Relaxed surfaces of K2NiWP2O10 (P41212)

Miller indices refer to the conventional cell with roughly a = 9.3 Å, c = 10.8 Å. A slab's termination, or an adsorbate's site, needn't be the most stable one. Unless it was free, the lattice is the bulk crystal's, which may come from another functional.

A (001) slab (8 K, 4 Ni, 40 O, 8 P and 4 W atoms, net moment 8 μB), relaxed in r2SCAN+U with the first 26 atoms held:
64
Lattice="9.1774 0 0 0 9.1774 0 0 0 26.1837" pbc="T T F"
K 6.558 9.163 10.097
O 9.029 2.579 10.2
O 4.527 7.495 10.324
W 1.004 1.004 10.501
P 7.542 3.03 10.472
Ni 5.845 5.845 10.501
P 3.03 7.542 10.53
O 7.495 4.527 10.678
O 2.579 9.029 10.802
K 9.163 6.558 10.905
O 6.981 2.264 11.665
O 9.101 0.406 11.765
O 2.581 6.77 11.799
O 2.008 2.181 11.88
O 4.665 4.994 11.913
O 6.785 6.853 12.013
K 4.603 1.97 12.774
O 2.01 4.44 12.876
O 6.271 9.116 13.001
P 1.559 2.953 13.148
Ni 7.921 1.256 13.177
W 3.585 5.593 13.177
P 6.224 7.618 13.207
O 0.062 2.906 13.354
O 4.738 7.167 13.478
K 7.208 4.574 13.581
O 5.082 3.992 6.353
O 6.909 6.974 6.617
O 2.392 2.377 6.701
K 4.468 7.154 7.257
O 2.844 0.05 7.678
P 2.939 1.589 7.831
K 0.733 3.943 7.809
O 7.271 4.716 7.769
P 7.564 6.327 7.782
O 9.116 6.48 7.817
W 5.581 3.671 7.951
Ni 1.25 7.977 8.013
O 4.464 2.021 8.142
O 4.772 4.85 8.949
O 6.996 6.794 9.14
O 2.193 1.97 9.172
O 6.785 2.563 9.185
O 0.321 9.151 9.216
O 2.243 6.972 9.344
O 2.344 2.382 14.334
O 6.766 2.207 14.535
O 4.269 4.562 14.462
O 2.398 6.561 14.506
O 6.98 7.15 14.494
O 8.993 0.263 14.737
O 0.128 6.611 15.534
Ni 3.344 3.386 15.666
W 8.182 8.256 15.727
P 1.651 6.178 15.847
O 6.493 0.129 15.905
P 6.204 1.739 15.895
O 4.651 1.891 15.869
K 3.851 8.534 15.869
O 1.745 4.639 15.997
K 0.128 2.565 16.422
O 2.198 6.965 16.977
O 6.864 2.386 17.057
O 8.672 8.565 17.33

A (001) slab with OH added as an adsorbate (1 H, 8 K, 4 Ni, 41 O, 8 P and 4 W atoms, net moment 7 μB), relaxed in r2SCAN+U with the first 19 atoms held:
66
Lattice="9.1774 0 0 0 9.1774 0 0 0 26.1837" pbc="T T F"
O 5.082 3.992 6.353
O 6.909 6.974 6.618
O 2.392 2.377 6.701
K 4.468 7.154 7.257
O 2.844 0.05 7.678
P 2.939 1.589 7.831
K 0.733 3.943 7.809
O 7.271 4.716 7.769
P 7.564 6.327 7.783
O 9.116 6.48 7.817
W 5.581 3.671 7.952
Ni 1.25 7.977 8.013
O 4.464 2.021 8.142
O 4.772 4.85 8.949
O 6.996 6.794 9.141
O 2.193 1.97 9.172
O 6.785 2.563 9.186
O 0.321 9.151 9.216
O 2.243 6.972 9.345
K 6.471 9.169 10.003
O 9.038 2.615 10.213
O 4.513 7.474 10.367
W 1.01 1.019 10.506
P 7.533 2.998 10.489
Ni 5.838 5.856 10.549
P 3.014 7.535 10.529
O 7.406 4.478 10.738
O 2.558 9.013 10.78
K 9.111 6.488 10.918
O 6.977 2.133 11.598
O 9.128 0.418 11.793
O 2.511 6.771 11.781
O 2.023 2.14 11.899
O 4.58 5.036 11.942
O 6.754 6.715 12.215
K 4.636 2.135 12.719
O 1.963 4.411 12.842
O 6.283 9.073 13.007
Ni 7.912 1.299 13.184
P 1.544 2.922 13.151
W 3.453 5.637 13.167
O 0.049 2.875 13.315
P 6.124 7.598 13.278
O 4.616 7.227 13.499
K 7.618 4.732 14.108
O 6.711 2.32 14.417
O 2.337 2.407 14.35
O 2.179 6.643 14.378
O 4.018 4.608 14.522
O 6.776 7.219 14.671
O 8.932 0.337 14.849
K 3.149 9.061 15.386
O 9.16 6.689 15.535
O 4.598 2.08 15.732
P 6.16 1.936 15.798
Ni 3.201 3.487 15.805
P 1.522 6.288 15.768
W 8.005 8.355 15.769
O 6.405 0.35 15.916
O 1.58 4.736 15.928
O 2.14 7.103 16.839
O 6.784 2.687 16.921
K 0.137 2.613 17.212
O 2.701 2.714 17.369
O 8.424 8.536 17.414
H 3.465 2.192 17.651

A (001) slab with OH added as an adsorbate (1 H, 8 K, 4 Ni, 41 O, 8 P and 4 W atoms, net moment 7 μB), relaxed in r2SCAN+U with the first 19 atoms held:
66
Lattice="9.1774 0 0 0 9.1774 0 0 0 26.1837" pbc="T T F"
O 5.082 3.992 6.353
O 6.909 6.974 6.618
O 2.392 2.377 6.701
K 4.468 7.154 7.257
O 2.844 0.05 7.678
P 2.939 1.589 7.831
K 0.733 3.943 7.809
O 7.271 4.716 7.769
P 7.564 6.327 7.783
O 9.116 6.48 7.817
W 5.581 3.671 7.952
Ni 1.25 7.977 8.013
O 4.464 2.021 8.142
O 4.772 4.85 8.949
O 6.996 6.794 9.141
O 2.193 1.97 9.172
O 6.785 2.563 9.186
O 0.321 9.151 9.216
O 2.243 6.972 9.345
K 6.481 9.17 10.017
O 9.038 2.614 10.212
O 4.513 7.478 10.361
W 1.011 1.019 10.505
P 7.533 2.998 10.489
Ni 5.839 5.86 10.547
P 3.015 7.535 10.531
O 7.407 4.477 10.74
O 2.556 9.013 10.78
K 9.117 6.497 10.912
O 6.98 2.136 11.602
O 9.129 0.419 11.793
O 2.519 6.772 11.785
O 2.02 2.149 11.887
O 4.587 5.033 11.949
O 6.754 6.725 12.209
K 4.637 2.101 12.716
O 1.968 4.416 12.841
O 6.285 9.075 13.012
P 1.547 2.927 13.143
Ni 7.919 1.296 13.187
W 3.461 5.636 13.174
O 0.053 2.874 13.317
P 6.128 7.6 13.281
O 4.619 7.226 13.501
K 7.597 4.727 14.052
O 2.35 2.409 14.331
O 6.712 2.314 14.423
O 2.186 6.637 14.392
O 4.021 4.603 14.53
O 6.784 7.214 14.668
O 8.946 0.313 14.838
K 3.057 9.078 15.406
O 9.161 6.673 15.538
O 4.602 2.053 15.739
P 6.166 1.927 15.802
Ni 3.196 3.472 15.8
P 1.521 6.273 15.775
W 8.016 8.345 15.771
O 6.426 0.346 15.93
O 1.579 4.722 15.932
O 6.78 2.685 16.928
O 2.129 7.082 16.857
O 2.668 2.659 17.336
K 0.096 2.842 17.398
O 8.45 8.514 17.414
H 3.432 2.134 17.608

A (001) slab with OH added as an adsorbate (1 H, 8 K, 4 Ni, 41 O, 8 P and 4 W atoms, net moment 7 μB), relaxed in r2SCAN+U with the first 19 atoms held:
66
Lattice="9.1774 0 0 0 9.1774 0 0 0 26.1837" pbc="T T F"
O 5.082 3.992 6.353
O 6.909 6.974 6.618
O 2.392 2.377 6.701
K 4.468 7.154 7.257
O 2.844 0.05 7.678
P 2.939 1.589 7.831
K 0.733 3.943 7.809
O 7.271 4.716 7.769
P 7.564 6.327 7.783
O 9.116 6.48 7.817
W 5.581 3.671 7.952
Ni 1.25 7.977 8.013
O 4.464 2.021 8.142
O 4.772 4.85 8.949
O 6.996 6.794 9.141
O 2.193 1.97 9.172
O 6.785 2.563 9.186
O 0.321 9.151 9.216
O 2.243 6.972 9.345
K 6.477 9.17 10.004
O 9.035 2.613 10.209
O 4.514 7.474 10.365
W 1.011 1.021 10.504
P 7.532 2.995 10.491
P 3.015 7.537 10.53
Ni 5.839 5.856 10.552
O 7.406 4.475 10.742
O 2.561 9.016 10.78
K 9.117 6.491 10.919
O 6.978 2.127 11.598
O 9.137 0.421 11.798
O 2.518 6.777 11.786
O 2.02 2.17 11.867
O 4.582 5.032 11.955
O 6.755 6.71 12.219
K 4.626 2.057 12.705
O 1.95 4.438 12.837
O 6.296 9.067 13.009
P 1.543 2.944 13.125
Ni 7.92 1.297 13.188
W 3.459 5.648 13.176
O 0.052 2.875 13.306
P 6.131 7.595 13.284
O 4.62 7.225 13.501
K 7.598 4.72 14.064
O 2.361 2.418 14.301
O 6.687 2.311 14.402
O 2.187 6.655 14.399
O 4.001 4.604 14.535
O 6.778 7.214 14.676
O 8.96 0.298 14.845
O 9.153 6.659 15.53
K 2.873 9.172 15.481
P 6.166 1.947 15.796
O 4.6 2.061 15.772
Ni 3.169 3.471 15.784
P 1.512 6.275 15.768
W 8.003 8.35 15.775
O 6.445 0.368 15.947
O 1.572 4.718 15.915
O 6.805 2.724 16.897
O 2.109 7.058 16.875
O 2.562 2.591 17.257
O 8.442 8.467 17.421
H 3.339 2.105 17.564
K 0.047 3.129 17.557

A (001) slab with O added as an adsorbate (8 K, 4 Ni, 41 O, 8 P and 4 W atoms, net moment 6 μB), relaxed in r2SCAN+U with the first 19 atoms held:
65
Lattice="9.1774 0 0 0 9.1774 0 0 0 26.1837" pbc="T T F"
O 5.082 3.992 6.353
O 6.909 6.974 6.618
O 2.392 2.377 6.701
K 4.468 7.154 7.257
O 2.844 0.05 7.678
P 2.939 1.589 7.831
K 0.733 3.943 7.809
O 7.271 4.716 7.769
P 7.564 6.327 7.783
O 9.116 6.48 7.817
W 5.581 3.671 7.952
Ni 1.25 7.977 8.013
O 4.464 2.021 8.142
O 4.772 4.85 8.949
O 6.996 6.794 9.141
O 2.193 1.97 9.172
O 6.785 2.563 9.186
O 0.321 9.151 9.216
O 2.243 6.972 9.345
K 6.468 9.171 9.978
O 9.032 2.608 10.21
O 4.515 7.472 10.369
W 1.01 1.019 10.501
P 7.527 2.994 10.49
P 3.016 7.537 10.532
Ni 5.846 5.849 10.554
O 7.405 4.473 10.737
O 2.563 9.019 10.779
K 9.127 6.455 10.935
O 6.962 2.124 11.589
O 9.136 0.424 11.795
O 2.522 6.787 11.796
O 2.015 2.184 11.875
O 4.58 5.033 11.941
O 6.781 6.665 12.245
K 4.591 1.988 12.712
O 1.922 4.466 12.819
O 6.314 9.036 12.99
P 1.526 2.974 13.114
Ni 7.904 1.301 13.162
W 3.466 5.632 13.172
O 0.038 2.891 13.3
P 6.156 7.568 13.289
O 4.649 7.197 13.524
O 2.353 2.449 14.299
K 7.63 4.709 14.251
O 6.664 2.297 14.366
O 3.984 4.545 14.498
O 2.254 6.65 14.456
O 6.792 7.225 14.702
O 8.924 0.367 14.809
O 0.013 6.715 15.535
O 4.563 2.028 15.708
P 6.134 1.95 15.762
Ni 3.141 3.414 15.794
O 1.499 4.665 15.834
P 1.525 6.232 15.786
W 8.045 8.383 15.758
O 6.422 0.361 15.93
K 3.702 8.674 15.893
O 6.784 2.737 16.847
O 2.132 6.913 16.952
K 0.144 2.513 17.26
O 2.808 2.987 17.335
O 8.498 8.618 17.392

A (001) slab with O added as an adsorbate (8 K, 4 Ni, 41 O, 8 P and 4 W atoms, net moment 8 μB), relaxed in r2SCAN+U with the first 19 atoms held:
65
Lattice="9.1774 0 0 0 9.1774 0 0 0 26.1837" pbc="T T F"
O 5.082 3.992 6.353
O 6.909 6.974 6.618
O 2.392 2.377 6.701
K 4.468 7.154 7.257
O 2.844 0.05 7.678
P 2.939 1.589 7.831
K 0.733 3.943 7.809
O 7.271 4.716 7.769
P 7.564 6.327 7.783
O 9.116 6.48 7.817
W 5.581 3.671 7.952
Ni 1.25 7.977 8.013
O 4.464 2.021 8.142
O 4.772 4.85 8.949
O 6.996 6.794 9.141
O 2.193 1.97 9.172
O 6.785 2.563 9.186
O 0.321 9.151 9.216
O 2.243 6.972 9.345
K 6.476 9.17 10.003
O 9.033 2.609 10.215
O 4.512 7.476 10.366
W 1.012 1.018 10.505
P 7.528 2.994 10.492
Ni 5.838 5.852 10.539
P 3.013 7.533 10.534
O 7.409 4.475 10.739
O 2.558 9.014 10.783
K 9.118 6.484 10.908
O 6.968 2.136 11.604
O 9.13 0.416 11.791
O 2.514 6.772 11.789
O 2.01 2.164 11.891
O 4.577 5.035 11.924
O 6.769 6.69 12.196
K 4.603 1.96 12.744
O 1.952 4.431 12.856
O 6.316 9.041 12.991
Ni 7.916 1.281 13.175
P 1.543 2.933 13.153
W 3.466 5.625 13.164
O 0.051 2.865 13.345
P 6.147 7.57 13.265
O 4.639 7.208 13.491
K 7.537 4.689 14.023
O 2.349 2.42 14.339
O 6.701 2.273 14.407
O 4.057 4.558 14.487
O 2.27 6.641 14.453
O 6.795 7.179 14.656
O 8.926 0.316 14.828
O 0.019 6.655 15.512
O 4.606 2.034 15.743
W 8.039 8.308 15.749
P 6.17 1.899 15.798
Ni 3.237 3.475 15.78
P 1.549 6.24 15.793
O 6.414 0.3 15.915
O 1.612 4.679 15.904
K 3.631 8.753 15.861
K 0.191 2.411 16.9
O 6.825 2.637 16.907
O 2.114 6.994 16.934
O 2.779 2.754 17.27
O 8.463 8.517 17.388

A (001) slab with O added as an adsorbate (8 K, 4 Ni, 41 O, 8 P and 4 W atoms, net moment 10 μB), relaxed in r2SCAN+U with the first 19 atoms held:
65
Lattice="9.1774 0 0 0 9.1774 0 0 0 26.1837" pbc="T T F"
O 5.082 3.992 6.353
O 6.909 6.974 6.618
O 2.392 2.377 6.701
K 4.468 7.154 7.257
O 2.844 0.05 7.678
P 2.939 1.589 7.831
K 0.733 3.943 7.809
O 7.271 4.716 7.769
P 7.564 6.327 7.783
O 9.116 6.48 7.817
W 5.581 3.671 7.952
Ni 1.25 7.977 8.013
O 4.464 2.021 8.142
O 4.772 4.85 8.949
O 6.996 6.794 9.141
O 2.193 1.97 9.172
O 6.785 2.563 9.186
O 0.321 9.151 9.216
O 2.243 6.972 9.345
K 6.486 9.171 9.977
O 9.035 2.613 10.212
O 4.517 7.475 10.369
W 1.007 1.02 10.5
P 7.528 3.002 10.485
P 3.018 7.537 10.532
Ni 5.853 5.848 10.561
O 7.412 4.481 10.714
O 2.561 9.019 10.78
K 9.125 6.451 10.966
O 6.954 2.133 11.579
O 9.127 0.428 11.789
O 2.532 6.783 11.8
O 1.997 2.176 11.901
O 4.578 5.038 11.961
O 6.785 6.649 12.247
K 4.578 1.911 12.664
O 1.993 4.434 12.887
O 6.333 9.036 12.954
Ni 7.889 1.323 13.144
P 1.509 2.964 13.137
W 3.488 5.669 13.195
O 0.019 2.932 13.308
P 6.183 7.573 13.285
O 4.659 7.227 13.513
O 6.6 2.277 14.328
O 2.303 2.399 14.343
O 2.231 6.67 14.442
K 7.65 4.672 14.546
O 4.085 4.673 14.588
O 6.811 7.257 14.695
O 8.93 0.421 14.753
O 0 6.815 15.525
Ni 3.158 3.435 15.665
W 8.088 8.448 15.747
P 6.14 1.935 15.75
O 4.595 1.994 15.799
O 1.371 4.722 15.802
P 1.49 6.26 15.773
O 6.456 0.353 15.939
K 3.823 8.578 15.919
O 6.868 2.743 16.777
O 2.125 6.923 16.936
K 0.181 2.406 17.264
O 2.809 3.277 17.361
O 8.605 8.754 17.355

A (001) slab with O added as an adsorbate (8 K, 4 Ni, 41 O, 8 P and 4 W atoms, net moment 8 μB), relaxed in r2SCAN+U with the first 19 atoms held:
65
Lattice="9.1774 0 0 0 9.1774 0 0 0 26.1837" pbc="T T F"
O 5.082 3.992 6.353
O 6.909 6.974 6.618
O 2.392 2.377 6.701
K 4.468 7.154 7.257
O 2.844 0.05 7.678
P 2.939 1.589 7.831
K 0.733 3.943 7.809
O 7.271 4.716 7.769
P 7.564 6.327 7.783
O 9.116 6.48 7.817
W 5.581 3.671 7.952
Ni 1.25 7.977 8.013
O 4.464 2.021 8.142
O 4.772 4.85 8.949
O 6.996 6.794 9.141
O 2.193 1.97 9.172
O 6.785 2.563 9.186
O 0.321 9.151 9.216
O 2.243 6.972 9.345
K 6.498 9.163 10.001
O 9.038 2.618 10.204
O 4.517 7.479 10.364
W 1.006 1.024 10.502
P 7.533 3 10.484
P 3.018 7.544 10.525
Ni 5.851 5.854 10.551
O 7.403 4.478 10.717
O 2.562 9.022 10.779
K 9.13 6.427 10.972
O 6.979 2.124 11.583
O 9.135 0.437 11.803
O 2.528 6.791 11.792
O 2.005 2.184 11.877
O 4.574 5.037 11.946
O 6.777 6.688 12.219
K 4.617 2.1 12.623
O 1.948 4.457 12.845
O 6.316 9.049 13.011
P 1.537 2.961 13.135
Ni 7.898 1.334 13.177
W 3.465 5.657 13.167
O 0.046 2.904 13.33
P 6.166 7.573 13.282
O 4.656 7.208 13.523
O 2.375 2.441 14.307
O 6.593 2.318 14.351
O 2.216 6.701 14.406
O 3.994 4.608 14.535
K 7.794 4.62 14.709
O 6.827 7.211 14.684
O 8.908 0.383 14.853
K 3.298 9.069 15.474
O 0.037 6.78 15.598
P 6.149 1.974 15.777
Ni 3.134 3.531 15.781
P 1.572 6.347 15.792
W 7.999 8.399 15.773
O 6.389 0.376 15.916
O 4.601 2.149 15.88
O 1.577 4.785 15.924
O 6.938 2.716 16.811
O 2.213 7.116 16.884
O 2.484 2.718 17.162
O 8.404 8.612 17.432
K 9.168 2.035 17.828

A (001) slab with O2H added as an adsorbate (1 H, 8 K, 4 Ni, 42 O, 8 P and 4 W atoms, net moment 7 μB), relaxed in r2SCAN+U with the first 19 atoms held:
67
Lattice="9.1774 0 0 0 9.1774 0 0 0 26.1837" pbc="T T F"
O 5.082 3.992 6.353
O 6.909 6.974 6.618
O 2.392 2.377 6.701
K 4.468 7.154 7.257
O 2.844 0.05 7.678
P 2.939 1.589 7.831
K 0.733 3.943 7.809
O 7.271 4.716 7.769
P 7.564 6.327 7.783
O 9.116 6.48 7.817
W 5.581 3.671 7.952
Ni 1.25 7.977 8.013
O 4.464 2.021 8.142
O 4.772 4.85 8.949
O 6.996 6.794 9.141
O 2.193 1.97 9.172
O 6.785 2.563 9.186
O 0.321 9.151 9.216
O 2.243 6.972 9.345
K 6.517 9.16 10.024
O 9.025 2.603 10.221
O 4.514 7.5 10.341
W 1.016 1.014 10.506
P 7.524 2.995 10.495
Ni 5.828 5.869 10.504
P 3.016 7.531 10.535
O 7.412 4.48 10.731
O 2.553 9.014 10.785
K 9.148 6.475 10.898
O 6.963 2.171 11.64
O 9.123 0.413 11.786
O 2.538 6.768 11.789
O 1.997 2.158 11.9
O 4.61 5.039 11.879
O 6.781 6.755 12.109
K 4.551 1.794 12.802
O 2.002 4.408 12.878
O 6.36 9.053 13.03
Ni 7.949 1.251 13.195
P 1.556 2.923 13.175
W 3.521 5.595 13.163
P 6.174 7.571 13.233
O 0.058 2.881 13.375
O 4.666 7.227 13.446
K 7.214 4.545 13.613
O 2.34 2.385 14.362
O 4.228 4.571 14.436
O 2.364 6.576 14.494
O 6.827 2.186 14.582
O 6.829 7.098 14.593
O 8.969 0.238 14.812
O 0.046 6.565 15.379
O 4.592 1.76 15.712
Ni 3.349 3.405 15.744
W 8.134 8.159 15.697
P 6.115 1.653 15.829
P 1.56 6.151 15.788
O 1.619 4.627 15.911
O 6.472 0.121 15.953
K 3.919 8.331 16.054
K 0.056 2.571 16.324
O 2.006 6.957 16.946
O 6.623 2.41 17.059
O 8.516 8.32 17.347
H 5.779 3.226 17.54
O 3.935 4.147 17.492
O 5.119 4.025 18.051

A (001) slab with O2H added as an adsorbate (1 H, 8 K, 4 Ni, 42 O, 8 P and 4 W atoms, net moment 9 μB), relaxed in r2SCAN+U with the first 19 atoms held:
67
Lattice="9.1774 0 0 0 9.1774 0 0 0 26.1837" pbc="T T F"
O 5.082 3.992 6.353
O 6.909 6.974 6.618
O 2.392 2.377 6.701
K 4.468 7.154 7.257
O 2.844 0.05 7.678
P 2.939 1.589 7.831
K 0.733 3.943 7.809
O 7.271 4.716 7.769
P 7.564 6.327 7.783
O 9.116 6.48 7.817
W 5.581 3.671 7.952
Ni 1.25 7.977 8.013
O 4.464 2.021 8.142
O 4.772 4.85 8.949
O 6.996 6.794 9.141
O 2.193 1.97 9.172
O 6.785 2.563 9.186
O 0.321 9.151 9.216
O 2.243 6.972 9.345
K 6.509 9.162 10.023
O 9.041 2.613 10.214
O 4.514 7.49 10.346
W 1.013 1.011 10.51
P 7.539 3.002 10.487
Ni 5.828 5.859 10.517
P 3.016 7.527 10.531
O 7.424 4.485 10.726
O 2.549 9.007 10.787
K 9.13 6.499 10.898
O 6.988 2.17 11.626
O 9.113 0.422 11.788
O 2.527 6.75 11.77
O 2.007 2.117 11.939
O 4.595 5.011 11.902
O 6.763 6.742 12.122
K 4.625 2.012 12.696
O 2.008 4.372 12.901
O 6.316 9.068 12.981
Ni 7.916 1.274 13.211
P 1.573 2.887 13.21
W 3.496 5.609 13.161
P 6.144 7.588 13.219
O 0.081 2.845 13.431
O 4.631 7.241 13.418
K 7.399 4.633 13.817
O 2.388 2.369 14.398
O 2.251 6.628 14.38
O 6.663 2.233 14.489
O 4.173 4.656 14.505
O 6.788 7.143 14.586
O 8.907 0.309 14.849
O 9.167 6.65 15.407
K 3.553 8.779 15.522
P 1.521 6.282 15.74
W 8.032 8.245 15.722
Ni 3.23 3.535 15.791
O 6.373 0.176 15.886
P 6.23 1.775 15.888
O 1.6 4.762 15.946
O 4.684 2.017 16.027
K 0.249 2.513 16.606
O 2.058 7.147 16.817
O 6.973 2.394 17.014
H 4.318 1.992 17.394
O 8.415 8.388 17.373
O 2.687 2.823 17.613
O 3.634 2.13 18.21

A (001) slab with O2H added as an adsorbate (1 H, 8 K, 4 Ni, 42 O, 8 P and 4 W atoms, net moment 7 μB), relaxed in r2SCAN+U with the first 19 atoms held:
67
Lattice="9.1774 0 0 0 9.1774 0 0 0 26.1837" pbc="T T F"
O 5.082 3.992 6.353
O 6.909 6.974 6.618
O 2.392 2.377 6.701
K 4.468 7.154 7.257
O 2.844 0.05 7.678
P 2.939 1.589 7.831
K 0.733 3.943 7.809
O 7.271 4.716 7.769
P 7.564 6.327 7.783
O 9.116 6.48 7.817
W 5.581 3.671 7.952
Ni 1.25 7.977 8.013
O 4.464 2.021 8.142
O 4.772 4.85 8.949
O 6.996 6.794 9.141
O 2.193 1.97 9.172
O 6.785 2.563 9.186
O 0.321 9.151 9.216
O 2.243 6.972 9.345
K 6.5 9.168 10.022
O 9.036 2.61 10.218
O 4.515 7.486 10.348
W 1.012 1.015 10.51
P 7.534 3.001 10.49
Ni 5.835 5.857 10.513
P 3.017 7.531 10.53
O 7.422 4.485 10.724
O 2.552 9.008 10.786
K 9.129 6.498 10.894
O 6.975 2.17 11.626
O 9.113 0.421 11.786
O 2.531 6.757 11.778
O 2.01 2.124 11.924
O 4.6 5.003 11.893
O 6.765 6.72 12.133
K 4.618 1.955 12.769
O 2.019 4.375 12.888
O 6.328 9.051 12.988
W 3.51 5.601 13.145
Ni 7.911 1.276 13.201
P 1.572 2.89 13.2
P 6.161 7.573 13.233
O 0.079 2.85 13.407
O 4.645 7.227 13.444
K 7.38 4.609 13.831
O 2.383 2.365 14.382
O 2.232 6.608 14.419
O 6.688 2.213 14.49
O 4.177 4.66 14.496
O 6.83 7.136 14.593
O 8.915 0.29 14.816
O 0.007 6.653 15.511
K 3.609 8.702 15.64
P 1.486 6.145 15.709
Ni 3.302 3.486 15.781
O 1.509 4.624 15.84
W 8.023 8.294 15.752
O 6.398 0.174 15.916
P 6.153 1.799 15.879
O 4.619 1.942 15.888
K 0.185 2.451 16.599
O 2.159 6.811 16.9
O 6.889 2.437 16.999
O 8.517 8.489 17.375
O 3.874 4.112 17.596
H 2.915 5.879 17.563
O 3.572 5.251 18.181

A (001) slab with O2H added as an adsorbate (1 H, 8 K, 4 Ni, 42 O, 8 P and 4 W atoms, net moment 9 μB), relaxed in r2SCAN+U with the first 19 atoms held:
67
Lattice="9.1774 0 0 0 9.1774 0 0 0 26.1837" pbc="T T F"
O 5.082 3.992 6.353
O 6.909 6.974 6.618
O 2.392 2.377 6.701
K 4.468 7.154 7.257
O 2.844 0.05 7.678
P 2.939 1.589 7.831
K 0.733 3.943 7.809
O 7.271 4.716 7.769
P 7.564 6.327 7.783
O 9.116 6.48 7.817
W 5.581 3.671 7.952
Ni 1.25 7.977 8.013
O 4.464 2.021 8.142
O 4.772 4.85 8.949
O 6.996 6.794 9.141
O 2.193 1.97 9.172
O 6.785 2.563 9.186
O 0.321 9.151 9.216
O 2.243 6.972 9.345
K 6.489 9.169 9.999
O 9.029 2.608 10.22
O 4.507 7.482 10.363
W 1.01 1.018 10.511
P 7.526 2.996 10.493
Ni 5.832 5.85 10.503
P 3.008 7.531 10.539
O 7.413 4.478 10.728
O 2.552 9.014 10.79
K 9.127 6.479 10.898
O 6.962 2.157 11.621
O 9.118 0.415 11.787
O 4.568 4.989 11.843
O 2.51 6.766 11.79
O 1.987 2.156 11.919
O 6.765 6.675 12.137
K 4.567 1.83 12.768
O 1.981 4.403 12.915
O 6.341 9.016 12.971
W 3.517 5.573 13.123
Ni 7.911 1.267 13.19
P 1.555 2.9 13.213
P 6.153 7.543 13.216
O 0.06 2.855 13.422
O 4.635 7.21 13.414
K 7.3 4.567 13.869
O 2.374 2.373 14.382
O 4.223 4.607 14.422
O 6.638 2.162 14.456
O 2.32 6.61 14.527
O 6.788 7.114 14.598
O 8.906 0.269 14.794
O 9.155 6.602 15.39
P 1.424 6.109 15.675
W 8.01 8.262 15.713
Ni 3.396 3.463 15.787
O 6.426 0.152 15.941
P 6.157 1.775 15.867
O 4.623 1.859 15.922
O 1.521 4.621 15.885
K 3.892 8.433 15.877
K 0.249 2.405 16.551
O 6.929 2.442 16.946
O 1.859 6.886 16.986
O 4.12 5.64 17.288
O 8.539 8.379 17.332
O 4.035 4.333 17.382
H 2.634 6.407 17.384

A (001) slab with O2H added as an adsorbate (1 H, 8 K, 4 Ni, 42 O, 8 P and 4 W atoms, net moment 7 μB), relaxed in r2SCAN+U with the first 19 atoms held:
67
Lattice="9.1774 0 0 0 9.1774 0 0 0 26.1837" pbc="T T F"
O 5.082 3.992 6.353
O 6.909 6.974 6.618
O 2.392 2.377 6.701
K 4.468 7.154 7.257
O 2.844 0.05 7.678
P 2.939 1.589 7.831
K 0.733 3.943 7.809
O 7.271 4.716 7.769
P 7.564 6.327 7.783
O 9.116 6.48 7.817
W 5.581 3.671 7.952
Ni 1.25 7.977 8.013
O 4.464 2.021 8.142
O 4.772 4.85 8.949
O 6.996 6.794 9.141
O 2.193 1.97 9.172
O 6.785 2.563 9.186
O 0.321 9.151 9.216
O 2.243 6.972 9.345
K 6.504 9.162 10.018
O 9.044 2.616 10.214
O 4.513 7.488 10.353
W 1.01 1.011 10.511
P 7.54 3.004 10.486
Ni 5.831 5.855 10.526
P 3.015 7.529 10.531
O 7.42 4.485 10.726
O 2.55 9.009 10.786
K 9.125 6.5 10.901
O 6.989 2.163 11.616
O 9.108 0.42 11.785
O 2.517 6.752 11.768
O 2.004 2.106 11.95
O 4.582 5.011 11.902
O 6.762 6.719 12.153
K 4.619 2.049 12.632
O 2 4.368 12.896
O 6.307 9.063 12.972
Ni 7.901 1.283 13.201
P 1.564 2.888 13.215
W 3.484 5.614 13.159
P 6.133 7.587 13.228
O 0.073 2.839 13.431
O 4.618 7.244 13.42
K 7.473 4.665 13.963
O 6.603 2.243 14.44
O 2.386 2.381 14.407
O 2.224 6.627 14.368
O 4.154 4.666 14.511
O 6.763 7.168 14.612
O 8.9 0.333 14.851
O 9.145 6.673 15.404
K 3.498 8.819 15.449
P 1.498 6.295 15.733
W 8.02 8.273 15.726
Ni 3.198 3.567 15.798
O 6.375 0.214 15.896
P 6.238 1.809 15.863
O 1.557 4.775 15.945
O 4.687 2.043 16.053
K 0.309 2.445 16.781
O 2.046 7.169 16.797
O 7.017 2.462 16.944
H 4.31 1.958 17.28
O 8.412 8.418 17.375
O 2.754 2.92 17.677
O 3.619 2.064 18.176

A (001) slab with O2H added as an adsorbate (1 H, 8 K, 4 Ni, 42 O, 8 P and 4 W atoms, net moment 7 μB), relaxed in r2SCAN+U with the first 19 atoms held:
67
Lattice="9.1774 0 0 0 9.1774 0 0 0 26.1837" pbc="T T F"
O 5.082 3.992 6.353
O 6.909 6.974 6.618
O 2.392 2.377 6.701
K 4.468 7.154 7.257
O 2.844 0.05 7.678
P 2.939 1.589 7.831
K 0.733 3.943 7.809
O 7.271 4.716 7.769
P 7.564 6.327 7.783
O 9.116 6.48 7.817
W 5.581 3.671 7.952
Ni 1.25 7.977 8.013
O 4.464 2.021 8.142
O 4.772 4.85 8.949
O 6.996 6.794 9.141
O 2.193 1.97 9.172
O 6.785 2.563 9.186
O 0.321 9.151 9.216
O 2.243 6.972 9.345
K 6.501 9.164 10.017
O 9.042 2.615 10.214
O 4.513 7.486 10.355
W 1.009 1.013 10.512
P 7.539 3.003 10.486
Ni 5.832 5.856 10.529
P 3.015 7.529 10.53
O 7.419 4.484 10.729
O 2.549 9.007 10.79
K 9.123 6.499 10.9
O 6.986 2.159 11.614
O 9.107 0.42 11.786
O 2.518 6.748 11.766
O 2 2.112 11.942
O 4.584 5.012 11.909
O 6.763 6.722 12.156
K 4.617 2.07 12.651
O 1.991 4.368 12.894
O 6.297 9.064 12.979
Ni 7.898 1.283 13.202
P 1.566 2.88 13.22
W 3.472 5.607 13.156
P 6.131 7.586 13.232
O 0.071 2.84 13.43
O 4.622 7.229 13.432
K 7.482 4.67 13.937
O 6.613 2.261 14.43
O 2.382 2.374 14.406
O 2.226 6.645 14.358
O 4.122 4.637 14.509
O 6.77 7.171 14.617
O 8.897 0.329 14.853
O 9.165 6.676 15.436
K 3.471 8.893 15.397
P 1.529 6.321 15.737
W 8.01 8.28 15.734
O 6.369 0.244 15.895
P 6.231 1.844 15.856
Ni 3.261 3.616 15.859
O 4.684 2.097 16.036
O 1.626 4.797 15.958
K 0.32 2.479 16.662
O 2.086 7.206 16.788
O 7.022 2.494 16.931
H 4.248 1.965 17.382
O 8.394 8.428 17.385
O 2.772 3.043 17.615
O 3.513 2.078 18.147
